Relaxed surfaces of TiTeSe3Li3Na (P212121)

Miller indices refer to the conventional cell with roughly a = 14.7 Å, b = 8.7 Å, c = 7.0 Å. A slab's termination, or an adsorbate's site, needn't be the most stable one. Unless it was free, the lattice is the bulk crystal's, which may come from another functional.

A (100) slab (12 Li, 4 Na, 12 Se, 4 Te and 4 Ti atoms), relaxed in r2SCAN+rVV10:
36
Lattice="6.9682 0 0 0 8.5368 0 0 0 27.6515" pbc="T T F"
Te 3.455 4.506 7.421
Se 3.291 0.013 7.731
Li 0.7 4.347 7.695
Li 0.781 0.198 7.795
Li 2.708 2.245 8.825
Se 0.206 6.526 8.844
Ti 2.626 6.552 8.788
Se 0.073 2.288 9.058
Na 5.158 0.119 10.008
Na 5.192 4.387 10.131
Se 3.399 6.477 11.089
Se 3.257 2.291 11.34
Li 0.831 6.422 11.314
Ti 0.871 2.321 11.353
Li 2.821 0.025 12.456
Se 0.152 4.275 12.49
Te 0.011 0.202 12.565
Li 2.79 4.473 12.732
Li 6.274 4.063 14.92
Te 3.495 8.334 15.086
Se 3.636 4.262 15.161
Li 6.305 8.512 15.195
Li 4.315 2.115 16.337
Ti 4.355 6.216 16.299
Se 6.741 6.246 16.312
Se 6.883 2.06 16.563
Na 1.708 4.15 17.521
Na 1.674 8.418 17.644
Se 3.557 6.249 18.593
Se 3.69 2.011 18.808
Li 6.192 6.291 18.826
Ti 6.11 1.985 18.863
Li 4.265 8.338 19.857
Se 6.775 8.524 19.921
Li 4.184 4.189 19.957
Te 6.939 4.031 20.231

A (101) slab (24 Li, 8 Na, 24 Se, 8 Te and 8 Ti atoms), relaxed in r2SCAN+rVV10:
72
Lattice="8.5368 0 0 0 16.5486 0 0 0 27.3941" pbc="T T F"
Na 8.52 4.945 7.63
Na 4.509 13.759 7.743
Te 8.309 1.965 7.815
Se 4.287 2.037 8.107
Se 6.393 11.605 8.648
Se 2.389 11.85 8.561
Li 4.292 10.286 8.681
Li 0.183 10.772 8.72
Ti 6.219 2.842 9.134
Li 2.146 2.925 9.088
Se 6.341 5.28 9.369
Se 1.935 5.504 9.641
Te 0.202 14.909 10.041
Se 4.25 14.888 10.325
Li 4.108 0.942 10.393
Li 8.5 1.085 10.446
Li 4.249 6.15 10.378
Ti 2.31 13.506 10.352
Li 6.414 13.539 10.367
Li 8.28 6.51 10.68
Se 8.535 9.207 10.781
Li 2.233 10.455 10.842
Ti 6.511 10.454 10.767
Te 4.469 8.875 10.996
Se 6.285 1.912 11.374
Se 2.01 2.116 11.595
Li 6.396 4.399 11.788
Ti 1.929 4.505 11.814
Se 6.476 12.122 12.5
Se 2.251 12.391 12.478
Li 0.041 13.69 12.569
Li 4.414 13.887 12.724
Se 8.5 5.23 12.95
Te 4.08 5.242 13.059
Na 0.096 10.416 13.613
Na 4.149 2.119 13.669
Na 8.417 2.282 13.725
Na 4.364 10.534 13.781
Te 8.348 15.708 14.335
Se 4.232 15.72 14.444
Li 0.145 7.063 14.67
Li 4.31 7.26 14.825
Se 6.519 8.559 14.916
Se 2.208 8.828 14.894
Li 2.128 0.002 15.606
Ti 6.198 16.445 15.58
Se 6.278 2.285 15.799
Se 2.017 2.489 16.021
Te 0.201 12.074 16.398
Ti 2.243 10.496 16.627
Li 6.501 10.495 16.552
Se 4.266 11.743 16.613
Li 4.012 14.44 16.714
Li 4.232 3.316 16.948
Li 8.376 3.459 17.001
Li 2.146 7.411 17.027
Ti 6.578 7.444 17.042
Li 8.518 14.799 17.016
Se 8.518 6.062 17.069
Te 4.47 6.041 17.354
Se 6.204 15.446 17.753
Se 2.072 15.67 18.025
Li 6.414 1.476 18.306
Ti 1.951 1.559 18.26
Se 2.124 9.345 18.746
Li 4.452 10.178 18.674
Li 0.023 10.664 18.713
Se 6.658 9.099 18.833
Se 0.018 2.365 19.287
Te 4.04 2.436 19.579
Na 0.241 7.191 19.651
Na 4.252 16.005 19.764

A (001) slab (24 Li, 8 Na, 24 Se, 8 Te and 8 Ti atoms), relaxed in r2SCAN+rVV10:
72
Lattice="8.5368 0 0 0 15.01 0 0 0 32.2636" pbc="T T F"
Na 8.515 0.009 7.677
Te 8.308 12.409 9.106
Se 6.351 1.09 9.182
Se 4.296 12.658 9.329
Se 1.916 1.335 9.367
Li 4.221 2.093 9.806
Li 2.134 13.774 9.916
Ti 6.229 13.754 9.969
Li 8.287 2.358 10.051
Na 0.012 7.536 11.167
Li 6.388 1.216 11.829
Ti 1.965 1.328 11.783
Li 4.159 12.356 11.887
Li 8.519 12.656 11.873
Se 6.298 13.784 12.385
Se 8.532 2.439 12.543
Te 4.106 2.581 12.533
Se 2.053 14.071 12.521
Se 2.19 6.541 12.706
Te 0.169 10.086 12.728
Se 6.606 6.222 12.836
Se 4.242 9.993 12.882
Li 4.296 5.263 13.2
Li 0.246 4.877 13.415
Li 6.342 8.733 13.442
Ti 2.312 8.815 13.524
Na 8.436 0.021 14.395
Na 4.21 14.913 14.364
Ti 6.586 6.201 15.231
Li 2.134 6.287 15.282
Li 0.016 9.872 15.5
Li 4.425 10.159 15.46
Se 2.266 8.742 15.928
Te 4.446 4.974 16.015
Se 0.007 5.089 15.994
Se 6.482 8.469 16.036
Se 6.323 0.964 16.228
Te 8.359 12.479 16.249
Se 2.003 1.237 16.335
Se 4.262 12.594 16.27
Li 4.252 2.367 16.764
Li 8.38 2.654 16.804
Ti 6.219 13.706 17.033
Li 2.134 13.792 16.982
Na 0.058 7.408 17.9
Na 4.369 7.526 17.869
Ti 1.957 1.31 18.74
Li 6.463 1.228 18.822
Li 4.023 12.382 18.848
Li 8.509 12.768 19.064
Se 0.026 2.488 19.382
Se 6.2 13.727 19.428
Te 4.099 2.581 19.535
Se 2.078 14.046 19.558
Se 2.216 6.566 19.743
Se 4.273 9.944 19.72
Te 0.163 10.086 19.73
Se 6.508 6.279 19.878
Li 0.109 4.85 20.377
Li 4.287 5.151 20.391
Li 6.417 8.721 20.434
Ti 2.303 8.833 20.481
Na 4.256 0.031 21.097
Li 4.518 9.863 22.213
Ti 6.576 6.249 22.295
Li 2.135 6.269 22.347
Li 0.047 9.598 22.458
Se 8.509 5.153 22.934
Se 2.353 8.84 22.897
Se 6.455 8.595 23.082
Te 4.497 4.904 23.158
Na 4.29 7.514 24.586
